Relaxed structures: Sc2Zn3Sb4

In Sc2Zn3Sb4 at 1 GPa, every Sc atom was replaced by Ti, Y or La. Each began in the structure of Sc2Zn3Sb4, and the atoms and the lattice relaxed at 1 GPa within its symmetry.

Ti2Zn3Sb4 (P-43m), at 1 GPa, spin-polarized, relaxed in PBEsol (Quantum ESPRESSO):
{"group": "P-43m", "cell": {"a": 6.111}, "sites": [["Sb", "4e", 0.2516, 0.2516, 0.2516], ["Ti", "1a", 0, 0, 0], ["Ti", "1b", 0.5, 0.5, 0.5], ["Zn", "3d", 0, 0, 0.5]]}

Y2Zn3Sb4 (P-43m), at 1 GPa, relaxed in PBEsol (Quantum ESPRESSO):
{"group": "P-43m", "cell": {"a": 6.518}, "sites": [["Sb", "4e", 0.2469, 0.2469, 0.2469], ["Y", "1a", 0, 0, 0], ["Y", "1b", 0.5, 0.5, 0.5], ["Zn", "3d", 0, 0, 0.5]]}

La2Zn3Sb4 (P-43m), at 1 GPa, relaxed in PBEsol (Quantum ESPRESSO):
{"group": "P-43m", "cell": {"a": 6.779}, "sites": [["La", "1a", 0, 0, 0], ["La", "1b", 0.5, 0.5, 0.5], ["Sb", "4e", 0.2456, 0.2456, 0.2456], ["Zn", "3d", 0, 0, 0.5]]}
